Relaxed structures from a DFT study of interstitial B in SiO2 (P3221)

They can include metastable forms, forms that only their symmetry keeps from distorting, and reference structures, such as a clean host or a free molecule. Many lattices were held, and may come from another functional. Learned potentials proposed many of the starting structures, and made any amorphous part.

A supercell with the defect (1 B, 96 O and 48 Si atoms, charge +1), relaxed in r2SCAN:
145
Lattice="-12.2981 4.2602 0 -2.4596 -12.7805 0 7.3788 4.2602 10.8321" pbc="T T T"
Si -3.578 -6.257 0.005
Si -1.286 -2.062 0.019
Si -6.038 -1.994 0.022
Si -8.531 -6.187 0.058
O -12.104 2.752 0.41
O -9.567 -1.764 0.534
O -4.64 -10.297 0.619
O -7.054 -5.977 0.67
O -2.135 -5.993 0.694
O -11.996 -5.911 0.673
O -4.602 -1.845 0.727
O -7.102 2.509 0.694
O -9.63 1.782 0.948
O -2.151 -10.994 1.142
O -7.104 -2.485 1.141
O -4.644 1.695 1.147
O -9.524 -6.653 1.245
O -4.592 -6.746 1.163
O -11.977 -2.526 1.173
O -2.112 -2.682 1.272
Si -11.096 2.131 1.508
Si -8.592 -2.278 1.708
Si -3.615 -10.763 1.78
Si -6.047 -6.521 1.815
Si -1.115 -6.5 1.849
Si -11.004 -6.426 1.841
Si -6.07 2.02 1.822
O 0.462 -3.498 1.941
Si -3.577 -2.337 1.879
O -6.565 -7.923 2.422
O -11.541 -7.846 2.396
O -9.136 -3.611 2.417
O -1.659 0.633 2.435
O -1.656 -7.864 2.502
O -4.114 -3.697 2.547
O -6.675 0.704 2.557
O 1.347 -1.152 2.792
O -3.558 -9.628 2.93
O -8.549 -1.122 2.864
O -5.99 -5.452 3.025
O -0.924 -5.393 3.035
O -3.499 -1.164 2.991
O -5.957 3.117 2.986
O -10.953 -5.353 3.061
Si -0.196 -3.991 3.323
Si -10.037 4.243 3.484
Si -7.465 -8.527 3.615
Si -2.612 -8.523 3.625
Si -7.558 -0.102 3.59
Si -2.605 0.033 3.596
Si -9.92 -4.267 3.671
Si -5.066 -4.314 3.692
O -1.17 -2.986 4.109
O 1.319 1.055 4.215
O -3.565 1.173 4.212
O -8.427 -7.426 4.279
O -3.538 -7.394 4.305
O 1.126 -4.014 4.279
O -6.017 -3.156 4.297
O -8.779 0.895 4.344
O -10.668 -3.147 4.574
O -9.066 3.537 4.589
O -8.86 -4.916 4.695
B -9.963 0.02 4.715
O -1.68 -9.201 4.757
O -6.714 -0.696 4.797
O -1.679 -0.519 4.805
O -4.067 3.661 4.787
O -4.146 -4.913 4.875
Si -8.422 -6.284 5.413
Si -1.21 -1.953 5.362
Si 1.311 2.191 5.37
Si -8.605 2.267 5.415
Si -3.584 2.258 5.414
Si -3.569 -6.291 5.486
Si -6.151 -2.067 5.475
O -9.636 -0.951 5.544
O -7.094 2.348 5.898
O 2.807 2.398 5.937
Si 1.902 -6.625 5.984
O -6.964 -6.052 6.053
O -2.082 -6.047 6.064
O 0.236 -1.778 6.058
O -4.728 -1.704 6.128
O -2.128 2.46 6.072
O -2.236 -2.519 6.464
O -4.626 1.75 6.549
O 0.448 -6.432 6.649
O -7.181 -2.623 6.583
O 2.685 -2.452 6.568
O 0.349 1.688 6.564
O -7.008 6.073 6.575
O -4.53 -6.817 6.679
Si -1.055 -6.441 7.243
Si -3.647 -2.261 7.197
Si -6.101 1.955 7.152
Si -1.094 1.985 7.222
Si 3.801 2.031 7.155
Si -6.013 -6.557 7.261
Si 1.224 -2.202 7.257
Si -8.568 -2.543 7.422
O -4.169 -3.661 7.787
O -6.66 0.593 7.798
O -1.462 -7.882 7.862
O 0.759 -3.575 7.943
O -1.64 0.633 7.906
O 3.317 0.669 7.877
O -4.163 4.86 7.866
O -6.114 3.144 8.248
O 3.789 3.273 8.19
O 3.78 -5.449 8.348
O -0.937 3.147 8.334
O -5.968 -5.441 8.429
O -1.134 -5.334 8.424
O -8.713 -3.843 8.373
O -3.478 -1.188 8.389
O 1.373 -1.047 8.358
Si -5.041 -4.255 9.006
Si -7.573 -0.035 8.986
Si -2.602 -0.001 9.035
Si 2.359 0.044 9.024
Si -5.166 4.246 8.971
Si 0.003 4.283 8.986
Si 2.228 -8.56 9.136
Si -0.198 -4.204 9.093
O 1.33 -7.294 9.587
O -3.615 1.11 9.62
O -6.094 5.392 9.639
O -0.948 5.442 9.583
O -5.932 -3.096 9.678
O -1.126 -3.05 9.725
O 3.849 -3.12 9.667
O 1.422 1.182 9.665
O -4.027 -4.823 10.128
O -6.603 -0.622 10.133
O -4.268 3.58 10.133
O 3.281 -0.619 10.171
O -1.677 -0.545 10.245
O 0.875 3.675 10.214
O 0.717 -4.842 10.264
O 5.193 3.459 10.441
Si -1.111 6.546 10.742
Si 1.269 -6.248 10.827
Si -6.05 -1.966 10.824
Si -3.674 2.233 10.777
